Relaxed structures from a DFT study of an adlayer of NO on Cu(111)

They can include metastable forms and reference structures, such as a clean host or a free molecule. Learned potentials proposed many of the starting structures, and made any amorphous part.

A slab (Cu64NO), relaxed in rev-vdW-DF2 with the first 32 atoms held:
66
Lattice="10.2041 0 0 -5.102 8.837 0 0 0 22.5" pbc="T T F"
Cu 1.276 0.736 6
Cu 3.826 0.736 6
Cu 6.378 0.736 6
Cu 8.929 0.736 6
Cu 0 2.946 6
Cu 2.551 2.946 6
Cu 5.102 2.946 6
Cu 7.653 2.946 6
Cu -1.276 5.155 6
Cu 1.275 5.155 6
Cu 3.826 5.155 6
Cu 6.378 5.155 6
Cu -2.551 7.364 6
Cu 0 7.364 6
Cu 2.551 7.364 6
Cu 5.102 7.364 6
Cu 0 0 8.083
Cu 2.551 0 8.083
Cu 5.102 0 8.083
Cu 7.653 0 8.083
Cu -1.276 2.209 8.083
Cu 1.275 2.209 8.083
Cu 3.826 2.209 8.083
Cu 6.378 2.209 8.083
Cu -2.551 4.418 8.083
Cu 0 4.418 8.083
Cu 2.551 4.418 8.083
Cu 5.102 4.418 8.083
Cu -3.827 6.628 8.083
Cu -1.276 6.628 8.083
Cu 1.276 6.628 8.083
Cu 3.826 6.628 8.083
Cu 7.62 1.494 10.144
Cu -1.311 3.699 10.144
Cu 1.243 3.696 10.142
Cu 3.799 3.701 10.147
Cu 6.348 3.698 10.141
Cu -0.035 5.907 10.143
Cu 5.072 5.905 10.147
Cu 1.244 8.122 10.143
Cu 3.797 8.121 10.141
Cu -0.015 1.481 10.17
Cu 2.523 1.481 10.162
Cu 5.054 1.486 10.171
Cu -2.587 5.925 10.17
Cu 2.519 5.909 10.154
Cu -3.848 8.121 10.162
Cu -1.316 8.124 10.159
Cu 6.349 0.761 12.211
Cu 8.874 0.763 12.209
Cu -0.05 2.979 12.208
Cu 2.514 3.003 12.189
Cu 5.072 2.983 12.209
Cu 7.612 2.969 12.215
Cu -1.312 5.167 12.21
Cu 1.234 5.177 12.212
Cu 3.781 5.182 12.212
Cu 6.33 5.161 12.209
Cu -0.016 7.373 12.185
Cu 2.511 7.388 12.212
Cu 5.034 7.369 12.188
Cu 1.199 0.782 12.285
Cu 3.828 0.797 12.284
Cu -2.605 7.333 12.282
N 2.534 0.01 13.569
O 2.515 0.018 14.778

A slab (Cu64NO), relaxed in rev-vdW-DF2 with the first 32 atoms held:
66
Lattice="10.2041 0 0 -5.102 8.837 0 0 0 22.5" pbc="T T F"
Cu 1.276 0.736 6
Cu 3.826 0.736 6
Cu 6.378 0.736 6
Cu 8.929 0.736 6
Cu 0 2.946 6
Cu 2.551 2.946 6
Cu 5.102 2.946 6
Cu 7.653 2.946 6
Cu -1.276 5.155 6
Cu 1.275 5.155 6
Cu 3.826 5.155 6
Cu 6.378 5.155 6
Cu -2.551 7.364 6
Cu 0 7.364 6
Cu 2.551 7.364 6
Cu 5.102 7.364 6
Cu 0 0 8.083
Cu 2.551 0 8.083
Cu 5.102 0 8.083
Cu 7.653 0 8.083
Cu -1.276 2.209 8.083
Cu 1.275 2.209 8.083
Cu 3.826 2.209 8.083
Cu 6.378 2.209 8.083
Cu -2.551 4.418 8.083
Cu 0 4.418 8.083
Cu 2.551 4.418 8.083
Cu 5.102 4.418 8.083
Cu -3.827 6.628 8.083
Cu -1.276 6.628 8.083
Cu 1.276 6.628 8.083
Cu 3.826 6.628 8.083
Cu -0.032 1.491 10.137
Cu 2.523 1.489 10.139
Cu -1.304 3.698 10.149
Cu 1.244 3.701 10.137
Cu 3.795 3.698 10.145
Cu 5.072 5.909 10.149
Cu -3.856 8.12 10.145
Cu 1.244 8.119 10.139
Cu 5.088 1.481 10.166
Cu 7.612 1.485 10.168
Cu 6.348 3.703 10.151
Cu -2.584 5.907 10.151
Cu -0.031 5.92 10.167
Cu 2.518 5.923 10.162
Cu -1.29 8.109 10.166
Cu 3.782 8.113 10.162
Cu 1.235 0.76 12.207
Cu 3.762 0.774 12.193
Cu 8.918 0.78 12.191
Cu -0.035 2.966 12.206
Cu 2.51 2.969 12.207
Cu 5.056 2.982 12.213
Cu 7.617 2.988 12.21
Cu 1.232 5.142 12.191
Cu -1.33 5.165 12.21
Cu 3.794 5.171 12.21
Cu 6.335 5.179 12.222
Cu -2.606 7.386 12.213
Cu 5.072 7.384 12.21
Cu 6.354 0.821 12.29
Cu -0.085 7.342 12.29
Cu 2.54 7.371 12.273
N 1.208 8.139 13.569
O 1.234 8.124 14.777

A slab (Cu64NO), relaxed in rev-vdW-DF2 with the first 32 atoms held:
66
Lattice="10.2041 0 0 -5.102 8.837 0 0 0 22.5" pbc="T T F"
Cu 1.276 0.736 6
Cu 3.826 0.736 6
Cu 6.378 0.736 6
Cu 8.929 0.736 6
Cu 0 2.946 6
Cu 2.551 2.946 6
Cu 5.102 2.946 6
Cu 7.653 2.946 6
Cu -1.276 5.155 6
Cu 1.275 5.155 6
Cu 3.826 5.155 6
Cu 6.378 5.155 6
Cu -2.551 7.364 6
Cu 0 7.364 6
Cu 2.551 7.364 6
Cu 5.102 7.364 6
Cu 0 0 8.083
Cu 2.551 0 8.083
Cu 5.102 0 8.083
Cu 7.653 0 8.083
Cu -1.276 2.209 8.083
Cu 1.275 2.209 8.083
Cu 3.826 2.209 8.083
Cu 6.378 2.209 8.083
Cu -2.551 4.418 8.083
Cu 0 4.418 8.083
Cu 2.551 4.418 8.083
Cu 5.102 4.418 8.083
Cu -3.827 6.628 8.083
Cu -1.276 6.628 8.083
Cu 1.276 6.628 8.083
Cu 3.826 6.628 8.083
Cu 5.069 1.495 10.143
Cu -1.308 3.697 10.141
Cu 1.248 3.701 10.146
Cu 3.797 3.699 10.14
Cu 6.342 3.7 10.143
Cu -2.586 5.908 10.143
Cu 2.521 5.905 10.146
Cu -1.307 8.122 10.143
Cu 1.247 8.121 10.141
Cu -0.029 1.481 10.161
Cu 2.503 1.487 10.169
Cu 7.638 1.482 10.168
Cu -0.032 5.91 10.153
Cu 5.066 5.926 10.169
Cu -3.867 8.124 10.158
Cu 3.805 8.121 10.161
Cu 3.797 0.761 12.21
Cu 6.323 0.763 12.207
Cu -0.038 3.002 12.187
Cu 2.521 2.983 12.208
Cu 5.061 2.97 12.214
Cu 7.603 2.98 12.207
Cu -1.317 5.177 12.211
Cu 1.23 5.181 12.21
Cu 3.779 5.162 12.208
Cu 6.341 5.168 12.21
Cu -2.568 7.374 12.185
Cu -0.04 7.389 12.211
Cu 2.483 7.369 12.187
Cu 1.276 0.797 12.28
Cu 8.849 0.782 12.281
Cu 5.049 7.334 12.28
N 10.185 0.011 13.567
O 10.166 0.022 14.775

A slab (Cu64NO), relaxed in rev-vdW-DF2 with the first 32 atoms held:
66
Lattice="10.2041 0 0 -5.102 8.837 0 0 0 22.5" pbc="T T F"
Cu 1.276 0.736 6
Cu 3.826 0.736 6
Cu 6.378 0.736 6
Cu 8.929 0.736 6
Cu 0 2.946 6
Cu 2.551 2.946 6
Cu 5.102 2.946 6
Cu 7.653 2.946 6
Cu -1.276 5.155 6
Cu 1.275 5.155 6
Cu 3.826 5.155 6
Cu 6.378 5.155 6
Cu -2.551 7.364 6
Cu 0 7.364 6
Cu 2.551 7.364 6
Cu 5.102 7.364 6
Cu 0 0 8.083
Cu 2.551 0 8.083
Cu 5.102 0 8.083
Cu 7.653 0 8.083
Cu -1.276 2.209 8.083
Cu 1.275 2.209 8.083
Cu 3.826 2.209 8.083
Cu 6.378 2.209 8.083
Cu -2.551 4.418 8.083
Cu 0 4.418 8.083
Cu 2.551 4.418 8.083
Cu 5.102 4.418 8.083
Cu -3.827 6.628 8.083
Cu -1.276 6.628 8.083
Cu 1.276 6.628 8.083
Cu 3.826 6.628 8.083
Cu 2.522 1.49 10.148
Cu 5.07 1.492 10.137
Cu 7.62 1.489 10.144
Cu -1.307 3.7 10.149
Cu -0.03 5.912 10.144
Cu 5.07 5.91 10.139
Cu -1.309 8.119 10.137
Cu 1.247 8.117 10.139
Cu -0.03 1.494 10.151
Cu 1.242 3.698 10.151
Cu 3.795 3.712 10.167
Cu 6.343 3.715 10.161
Cu -2.596 5.905 10.161
Cu 2.536 5.9 10.165
Cu -3.868 8.114 10.167
Cu 3.811 8.11 10.165
Cu 1.238 0.78 12.209
Cu 3.79 0.758 12.205
Cu 6.335 0.761 12.206
Cu 8.881 0.774 12.212
Cu 5.057 2.934 12.19
Cu -0.044 2.971 12.221
Cu 2.495 2.957 12.209
Cu 7.62 2.963 12.209
Cu -1.307 5.176 12.209
Cu 1.22 5.177 12.212
Cu -2.563 7.409 12.19
Cu -0.042 7.389 12.206
Cu 2.485 7.403 12.192
Cu 3.74 5.134 12.288
Cu 6.364 5.163 12.27
Cu 5.077 7.449 12.288
N 5.033 5.931 13.567
O 5.061 5.915 14.775

A slab (Cu64N4O4), relaxed in rev-vdW-DF2 with the first 32 atoms held:
72
Lattice="10.2041 0 0 -5.102 8.837 0 0 0 22.5" pbc="T T F"
Cu 1.276 0.736 6
Cu 3.826 0.736 6
Cu 6.378 0.736 6
Cu 8.929 0.736 6
Cu 0 2.946 6
Cu 2.551 2.946 6
Cu 5.102 2.946 6
Cu 7.653 2.946 6
Cu -1.276 5.155 6
Cu 1.275 5.155 6
Cu 3.826 5.155 6
Cu 6.378 5.155 6
Cu -2.551 7.364 6
Cu 0 7.364 6
Cu 2.551 7.364 6
Cu 5.102 7.364 6
Cu 0 0 8.083
Cu 2.551 0 8.083
Cu 5.102 0 8.083
Cu 7.653 0 8.083
Cu -1.276 2.209 8.083
Cu 1.275 2.209 8.083
Cu 3.826 2.209 8.083
Cu 6.378 2.209 8.083
Cu -2.551 4.418 8.083
Cu 0 4.418 8.083
Cu 2.551 4.418 8.083
Cu 5.102 4.418 8.083
Cu -3.827 6.628 8.083
Cu -1.276 6.628 8.083
Cu 1.276 6.628 8.083
Cu 3.826 6.628 8.083
Cu 7.616 1.476 10.142
Cu -1.29 3.697 10.136
Cu 1.245 3.7 10.133
Cu -0.02 5.896 10.136
Cu 1.255 8.131 10.142
Cu 3.809 8.111 10.122
Cu -0.009 1.492 10.184
Cu 2.538 1.466 10.16
Cu 5.068 1.493 10.174
Cu 3.826 3.696 10.16
Cu 6.341 3.699 10.159
Cu -2.577 5.907 10.211
Cu 2.53 5.889 10.184
Cu 5.083 5.896 10.15
Cu -3.84 8.115 10.15
Cu -1.308 8.124 10.159
Cu 2.502 2.974 12.135
Cu 7.646 2.951 12.144
Cu -0.008 7.367 12.144
Cu 8.888 0.737 12.199
Cu 2.53 7.399 12.198
Cu 5.045 7.397 12.166
Cu 3.79 0.738 12.297
Cu 6.401 0.723 12.276
Cu 1.191 0.761 12.287
Cu -0.049 2.917 12.279
Cu 5.082 2.977 12.297
Cu -1.321 5.181 12.273
Cu 1.276 5.211 12.279
Cu 3.763 5.216 12.287
Cu 6.372 5.199 12.288
Cu -2.592 7.347 12.288
N 2.486 0.014 13.614
N 5.12 1.463 13.613
N 0.011 4.413 13.569
N 5.058 4.468 13.614
O 2.568 0.067 14.815
O 5.024 1.518 14.812
O -0.02 4.43 14.776
O 5.053 4.371 14.815

A slab (Cu64N4O4), relaxed in rev-vdW-DF2 with the first 32 atoms held:
72
Lattice="10.2041 0 0 -5.102 8.837 0 0 0 22.5" pbc="T T F"
Cu 1.276 0.736 6
Cu 3.826 0.736 6
Cu 6.378 0.736 6
Cu 8.929 0.736 6
Cu 0 2.946 6
Cu 2.551 2.946 6
Cu 5.102 2.946 6
Cu 7.653 2.946 6
Cu -1.276 5.155 6
Cu 1.275 5.155 6
Cu 3.826 5.155 6
Cu 6.378 5.155 6
Cu -2.551 7.364 6
Cu 0 7.364 6
Cu 2.551 7.364 6
Cu 5.102 7.364 6
Cu 0 0 8.083
Cu 2.551 0 8.083
Cu 5.102 0 8.083
Cu 7.653 0 8.083
Cu -1.276 2.209 8.083
Cu 1.275 2.209 8.083
Cu 3.826 2.209 8.083
Cu 6.378 2.209 8.083
Cu -2.551 4.418 8.083
Cu 0 4.418 8.083
Cu 2.551 4.418 8.083
Cu 5.102 4.418 8.083
Cu -3.827 6.628 8.083
Cu -1.276 6.628 8.083
Cu 1.276 6.628 8.083
Cu 3.826 6.628 8.083
Cu -0.024 1.5 10.144
Cu 2.541 1.472 10.147
Cu 7.616 1.471 10.146
Cu 3.802 3.693 10.126
Cu 6.364 3.695 10.127
Cu 5.082 5.91 10.128
Cu -3.834 8.102 10.144
Cu 3.792 8.106 10.138
Cu 5.079 1.472 10.15
Cu -1.288 3.708 10.166
Cu 1.242 3.71 10.164
Cu -2.545 5.899 10.174
Cu -0.021 5.905 10.219
Cu 2.507 5.902 10.167
Cu -1.281 8.102 10.185
Cu 1.236 8.105 10.183
Cu 1.231 0.747 12.201
Cu 8.913 0.751 12.19
Cu 2.553 2.948 12.171
Cu 7.594 2.943 12.166
Cu 5.074 2.996 12.177
Cu 3.834 5.159 12.18
Cu 6.314 5.156 12.175
Cu 2.617 7.434 12.248
Cu 5.074 7.382 12.195
Cu 3.741 0.803 12.26
Cu 6.397 0.802 12.27
Cu -0.027 2.859 12.271
Cu -1.359 5.088 12.337
Cu 1.313 5.105 12.332
Cu -2.667 7.417 12.259
Cu -0.03 7.38 12.313
N 5.044 0.205 13.622
N 0.01 4.267 13.64
N -1.493 6.627 13.619
N 1.461 6.642 13.614
O 5.045 0.068 14.814
O 0.003 4.411 14.833
O -1.349 6.638 14.811
O 1.308 6.655 14.804

A slab (Cu64N4O4), relaxed in rev-vdW-DF2 with the first 32 atoms held:
72
Lattice="10.2041 0 0 -5.102 8.837 0 0 0 22.5" pbc="T T F"
Cu 1.276 0.736 6
Cu 3.826 0.736 6
Cu 6.378 0.736 6
Cu 8.929 0.736 6
Cu 0 2.946 6
Cu 2.551 2.946 6
Cu 5.102 2.946 6
Cu 7.653 2.946 6
Cu -1.276 5.155 6
Cu 1.275 5.155 6
Cu 3.826 5.155 6
Cu 6.378 5.155 6
Cu -2.551 7.364 6
Cu 0 7.364 6
Cu 2.551 7.364 6
Cu 5.102 7.364 6
Cu 0 0 8.083
Cu 2.551 0 8.083
Cu 5.102 0 8.083
Cu 7.653 0 8.083
Cu -1.276 2.209 8.083
Cu 1.275 2.209 8.083
Cu 3.826 2.209 8.083
Cu 6.378 2.209 8.083
Cu -2.551 4.418 8.083
Cu 0 4.418 8.083
Cu 2.551 4.418 8.083
Cu 5.102 4.418 8.083
Cu -3.827 6.628 8.083
Cu -1.276 6.628 8.083
Cu 1.276 6.628 8.083
Cu 3.826 6.628 8.083
Cu 2.533 1.473 10.14
Cu 7.635 1.473 10.14
Cu -1.285 3.698 10.14
Cu 1.246 3.699 10.137
Cu 3.817 3.698 10.14
Cu 6.348 3.699 10.137
Cu -0.018 5.891 10.14
Cu 5.084 5.891 10.14
Cu -3.836 8.116 10.14
Cu -1.305 8.118 10.137
Cu 1.266 8.116 10.14
Cu 3.797 8.118 10.137
Cu -0.023 1.486 10.207
Cu 5.079 1.486 10.207
Cu -2.574 5.905 10.207
Cu 2.528 5.904 10.207
Cu 2.521 2.963 12.143
Cu 7.623 2.963 12.143
Cu -0.03 7.381 12.143
Cu 5.072 7.381 12.143
Cu 1.228 0.764 12.269
Cu 3.818 0.773 12.276
Cu 6.329 0.764 12.269
Cu 8.922 0.772 12.276
Cu -0.034 2.934 12.276
Cu 5.067 2.934 12.276
Cu -1.324 5.183 12.27
Cu 1.268 5.191 12.275
Cu 3.778 5.183 12.269
Cu 6.369 5.191 12.276
Cu -2.587 7.353 12.276
Cu 2.516 7.354 12.276
N 2.539 0.007 13.583
N 7.639 0.01 13.581
N -0.016 4.427 13.582
N 5.087 4.426 13.583
O 2.517 0.02 14.79
O 7.618 0.021 14.788
O -0.033 4.439 14.789
O 5.067 4.438 14.79

A slab (Cu64N4O4), relaxed in rev-vdW-DF2 with the first 32 atoms held:
72
Lattice="10.2041 0 0 -5.102 8.837 0 0 0 22.5" pbc="T T F"
Cu 1.276 0.736 6
Cu 3.826 0.736 6
Cu 6.378 0.736 6
Cu 8.929 0.736 6
Cu 0 2.946 6
Cu 2.551 2.946 6
Cu 5.102 2.946 6
Cu 7.653 2.946 6
Cu -1.276 5.155 6
Cu 1.275 5.155 6
Cu 3.826 5.155 6
Cu 6.378 5.155 6
Cu -2.551 7.364 6
Cu 0 7.364 6
Cu 2.551 7.364 6
Cu 5.102 7.364 6
Cu 0 0 8.083
Cu 2.551 0 8.083
Cu 5.102 0 8.083
Cu 7.653 0 8.083
Cu -1.276 2.209 8.083
Cu 1.275 2.209 8.083
Cu 3.826 2.209 8.083
Cu 6.378 2.209 8.083
Cu -2.551 4.418 8.083
Cu 0 4.418 8.083
Cu 2.551 4.418 8.083
Cu 5.102 4.418 8.083
Cu -3.827 6.628 8.083
Cu -1.276 6.628 8.083
Cu 1.276 6.628 8.083
Cu 3.826 6.628 8.083
Cu 3.809 3.697 10.12
Cu 6.362 3.691 10.116
Cu 5.081 5.899 10.12
Cu -1.303 8.116 10.14
Cu -0.019 1.483 10.188
Cu 2.524 1.475 10.158
Cu 5.083 1.468 10.187
Cu 7.646 1.47 10.161
Cu -1.276 3.689 10.161
Cu 1.238 3.688 10.161
Cu -2.556 5.91 10.187
Cu -0.017 5.886 10.15
Cu 2.513 5.913 10.189
Cu -3.842 8.122 10.158
Cu 1.271 8.117 10.15
Cu 3.802 8.13 10.161
Cu -0.021 7.376 12.135
Cu 2.577 2.992 12.154
Cu 5.078 2.986 12.205
Cu 7.579 2.988 12.15
Cu 3.817 5.16 12.203
Cu 6.33 5.155 12.205
Cu 5.074 7.318 12.154
Cu 1.287 0.73 12.285
Cu 8.879 0.736 12.295
Cu 3.846 0.787 12.278
Cu 6.312 0.781 12.289
Cu -0.025 2.989 12.295
Cu -1.347 5.189 12.289
Cu 1.291 5.189 12.292
Cu -2.586 7.321 12.278
Cu 2.529 7.333 12.292
N 7.587 0.001 13.618
N -0.003 1.474 13.595
N -0.034 4.475 13.618
N -2.501 8.808 13.59
O 2.53 0.012 14.794
O 7.669 0.051 14.818
O -0.016 1.482 14.799
O -0.036 4.379 14.818

A slab (Cu64N6O6), relaxed in rev-vdW-DF2 with the first 32 atoms held:
76
Lattice="10.2041 0 0 -5.102 8.837 0 0 0 22.5" pbc="T T F"
Cu 1.276 0.736 6
Cu 3.826 0.736 6
Cu 6.378 0.736 6
Cu 8.929 0.736 6
Cu 0 2.946 6
Cu 2.551 2.946 6
Cu 5.102 2.946 6
Cu 7.653 2.946 6
Cu -1.276 5.155 6
Cu 1.275 5.155 6
Cu 3.826 5.155 6
Cu 6.378 5.155 6
Cu -2.551 7.364 6
Cu 0 7.364 6
Cu 2.551 7.364 6
Cu 5.102 7.364 6
Cu 0 0 8.083
Cu 2.551 0 8.083
Cu 5.102 0 8.083
Cu 7.653 0 8.083
Cu -1.276 2.209 8.083
Cu 1.275 2.209 8.083
Cu 3.826 2.209 8.083
Cu 6.378 2.209 8.083
Cu -2.551 4.418 8.083
Cu 0 4.418 8.083
Cu 2.551 4.418 8.083
Cu 5.102 4.418 8.083
Cu -3.827 6.628 8.083
Cu -1.276 6.628 8.083
Cu 1.276 6.628 8.083
Cu 3.826 6.628 8.083
Cu 2.529 1.463 10.148
Cu 7.647 1.463 10.142
Cu 1.243 3.687 10.147
Cu 3.823 3.694 10.13
Cu 6.353 3.707 10.142
Cu -0.022 5.882 10.148
Cu 5.096 5.881 10.142
Cu -1.308 8.105 10.147
Cu 1.272 8.112 10.13
Cu 3.802 8.125 10.142
Cu -0.016 1.481 10.187
Cu 5.081 1.482 10.203
Cu -1.274 3.697 10.17
Cu -2.567 5.9 10.187
Cu 2.53 5.9 10.203
Cu -3.825 8.116 10.17
Cu 7.604 2.938 12.12
Cu 2.551 2.963 12.119
Cu 0 7.382 12.119
Cu 5.053 7.356 12.12
Cu 1.275 0.746 12.303
Cu 8.877 0.732 12.295
Cu 3.846 0.765 12.275
Cu 6.318 0.752 12.28
Cu 5.067 2.914 12.285
Cu -0.012 2.965 12.304
Cu -1.276 5.164 12.303
Cu 1.295 5.183 12.275
Cu 3.767 5.17 12.28
Cu 6.326 5.15 12.295
Cu 2.516 7.332 12.285
Cu -2.563 7.384 12.304
N 2.592 0.034 13.631
N -0.028 1.457 13.619
N 5.048 4.395 13.612
N 0.041 4.452 13.631
N -2.579 5.875 13.619
N 2.497 8.813 13.612
O 7.647 0.03 14.813
O -0.043 1.458 14.821
O -0.036 4.406 14.831
O 5.096 4.449 14.813
O -2.594 5.876 14.821
O -2.587 8.824 14.831

A slab (Cu64N6O6), relaxed in rev-vdW-DF2 with the first 32 atoms held:
76
Lattice="10.2041 0 0 -5.102 8.837 0 0 0 22.5" pbc="T T F"
Cu 1.276 0.736 6
Cu 3.826 0.736 6
Cu 6.378 0.736 6
Cu 8.929 0.736 6
Cu 0 2.946 6
Cu 2.551 2.946 6
Cu 5.102 2.946 6
Cu 7.653 2.946 6
Cu -1.276 5.155 6
Cu 1.275 5.155 6
Cu 3.826 5.155 6
Cu 6.378 5.155 6
Cu -2.551 7.364 6
Cu 0 7.364 6
Cu 2.551 7.364 6
Cu 5.102 7.364 6
Cu 0 0 8.083
Cu 2.551 0 8.083
Cu 5.102 0 8.083
Cu 7.653 0 8.083
Cu -1.276 2.209 8.083
Cu 1.275 2.209 8.083
Cu 3.826 2.209 8.083
Cu 6.378 2.209 8.083
Cu -2.551 4.418 8.083
Cu 0 4.418 8.083
Cu 2.551 4.418 8.083
Cu 5.102 4.418 8.083
Cu -3.827 6.628 8.083
Cu -1.276 6.628 8.083
Cu 1.276 6.628 8.083
Cu 3.826 6.628 8.083
Cu -0.022 1.466 10.148
Cu -1.29 3.686 10.102
Cu 1.265 3.708 10.13
Cu 6.349 3.674 10.133
Cu -2.562 5.917 10.132
Cu -0.006 5.919 10.146
Cu 2.546 1.462 10.168
Cu 5.083 1.468 10.157
Cu 7.643 1.454 10.167
Cu 3.829 3.699 10.157
Cu 2.536 5.918 10.177
Cu 5.079 5.921 10.159
Cu -3.847 8.1 10.184
Cu -1.278 8.119 10.155
Cu 1.265 8.107 10.201
Cu 3.811 8.106 10.215
Cu 7.66 2.996 12.147
Cu 1.294 0.827 12.236
Cu -0.023 2.992 12.157
Cu 2.51 2.976 12.172
Cu -1.317 5.117 12.15
Cu 3.804 5.08 12.248
Cu 6.392 5.139 12.162
Cu -2.587 7.301 12.239
Cu 3.756 0.786 12.332
Cu 6.329 0.802 12.258
Cu 8.97 0.834 12.327
Cu 5.105 3.028 12.26
Cu 1.243 5.084 12.25
Cu -0.058 7.347 12.259
Cu 5.153 7.348 12.333
Cu 2.545 7.359 12.337
N 0.182 0.027 13.647
N 7.606 0.129 13.599
N 5.046 1.645 13.633
N 1.13 6.501 13.62
N -1.37 8.059 13.614
N 3.969 6.426 13.651
O 7.579 0.059 14.8
O 5.09 1.49 14.823
O 1.142 6.637 14.812
O 3.899 6.574 14.837
O -1.227 8.088 14.808
O -5.037 8.805 14.839

A slab (Cu64N6O6), relaxed in rev-vdW-DF2 with the first 32 atoms held:
76
Lattice="10.2041 0 0 -5.102 8.837 0 0 0 22.5" pbc="T T F"
Cu 1.276 0.736 6
Cu 3.826 0.736 6
Cu 6.378 0.736 6
Cu 8.929 0.736 6
Cu 0 2.946 6
Cu 2.551 2.946 6
Cu 5.102 2.946 6
Cu 7.653 2.946 6
Cu -1.276 5.155 6
Cu 1.275 5.155 6
Cu 3.826 5.155 6
Cu 6.378 5.155 6
Cu -2.551 7.364 6
Cu 0 7.364 6
Cu 2.551 7.364 6
Cu 5.102 7.364 6
Cu 0 0 8.083
Cu 2.551 0 8.083
Cu 5.102 0 8.083
Cu 7.653 0 8.083
Cu -1.276 2.209 8.083
Cu 1.275 2.209 8.083
Cu 3.826 2.209 8.083
Cu 6.378 2.209 8.083
Cu -2.551 4.418 8.083
Cu 0 4.418 8.083
Cu 2.551 4.418 8.083
Cu 5.102 4.418 8.083
Cu -3.827 6.628 8.083
Cu -1.276 6.628 8.083
Cu 1.276 6.628 8.083
Cu 3.826 6.628 8.083
Cu 1.246 3.693 10.148
Cu 3.825 3.69 10.149
Cu -0.024 5.891 10.146
Cu 5.094 5.889 10.149
Cu 1.264 8.121 10.146
Cu 3.802 8.12 10.148
Cu -0.027 1.488 10.163
Cu 2.537 1.47 10.158
Cu 5.097 1.487 10.169
Cu 7.635 1.457 10.159
Cu -1.271 3.706 10.159
Cu 6.34 3.704 10.153
Cu -2.566 5.888 10.169
Cu 2.532 5.902 10.207
Cu -3.831 8.114 10.158
Cu -1.302 8.116 10.157
Cu 2.525 2.961 12.128
Cu 7.629 2.959 12.109
Cu -0.027 7.38 12.132
Cu 5.075 7.379 12.128
Cu 1.288 0.729 12.275
Cu 3.762 0.728 12.275
Cu 6.339 0.732 12.31
Cu 8.909 0.735 12.296
Cu -0.009 2.964 12.296
Cu 5.064 2.959 12.295
Cu -1.291 5.19 12.31
Cu 1.285 5.195 12.279
Cu 3.758 5.194 12.283
Cu 6.347 5.181 12.295
Cu 2.521 7.336 12.279
Cu -2.576 7.424 12.275
N 0.012 1.466 13.62
N 5.038 1.472 13.635
N 0.005 4.45 13.628
N 5.036 4.457 13.613
N -2.582 5.948 13.635
N 2.525 8.817 13.628
O 7.643 0.079 14.828
O -0.069 1.513 14.819
O 5.118 1.537 14.832
O -0.073 4.387 14.828
O 5.117 4.41 14.813
O -2.599 5.846 14.833

A slab (Cu64N6O6), relaxed in rev-vdW-DF2 with the first 32 atoms held:
76
Lattice="10.2041 0 0 -5.102 8.837 0 0 0 22.5" pbc="T T F"
Cu 1.276 0.736 6
Cu 3.826 0.736 6
Cu 6.378 0.736 6
Cu 8.929 0.736 6
Cu 0 2.946 6
Cu 2.551 2.946 6
Cu 5.102 2.946 6
Cu 7.653 2.946 6
Cu -1.276 5.155 6
Cu 1.275 5.155 6
Cu 3.826 5.155 6
Cu 6.378 5.155 6
Cu -2.551 7.364 6
Cu 0 7.364 6
Cu 2.551 7.364 6
Cu 5.102 7.364 6
Cu 0 0 8.083
Cu 2.551 0 8.083
Cu 5.102 0 8.083
Cu 7.653 0 8.083
Cu -1.276 2.209 8.083
Cu 1.275 2.209 8.083
Cu 3.826 2.209 8.083
Cu 6.378 2.209 8.083
Cu -2.551 4.418 8.083
Cu 0 4.418 8.083
Cu 2.551 4.418 8.083
Cu 5.102 4.418 8.083
Cu -3.827 6.628 8.083
Cu -1.276 6.628 8.083
Cu 1.276 6.628 8.083
Cu 3.826 6.628 8.083
Cu -1.29 3.701 10.143
Cu 1.245 3.679 10.133
Cu -0.026 5.894 10.121
Cu 1.264 8.123 10.138
Cu -0.027 1.476 10.188
Cu 2.548 1.472 10.156
Cu 5.082 1.482 10.185
Cu 7.633 1.472 10.161
Cu 3.829 3.684 10.155
Cu 6.351 3.693 10.188
Cu -2.582 5.908 10.163
Cu 2.554 5.91 10.17
Cu 5.098 5.88 10.155
Cu -3.825 8.113 10.155
Cu -1.312 8.126 10.173
Cu 3.801 8.129 10.151
Cu -0.006 7.34 12.124
Cu 5.073 7.372 12.127
Cu 2.495 2.988 12.152
Cu 7.642 2.967 12.176
Cu -1.237 5.171 12.234
Cu 1.252 5.169 12.18
Cu 6.367 0.711 12.268
Cu 8.943 0.713 12.327
Cu 1.222 0.789 12.258
Cu 3.783 0.755 12.315
Cu 0.035 3.02 12.281
Cu 5.058 2.971 12.322
Cu 3.748 5.181 12.277
Cu 6.357 5.168 12.315
Cu 2.518 7.295 12.27
Cu -2.572 7.381 12.309
N 2.446 0.043 13.63
N 5.125 1.454 13.624
N -1.236 2.296 13.576
N 5.009 4.482 13.637
N -2.499 5.881 13.626
N 2.504 8.719 13.618
O 7.559 0.034 14.81
O 5.146 1.431 14.827
O 8.758 2.3 14.762
O 5.074 4.455 14.838
O -2.549 5.928 14.826
O -2.593 8.823 14.831
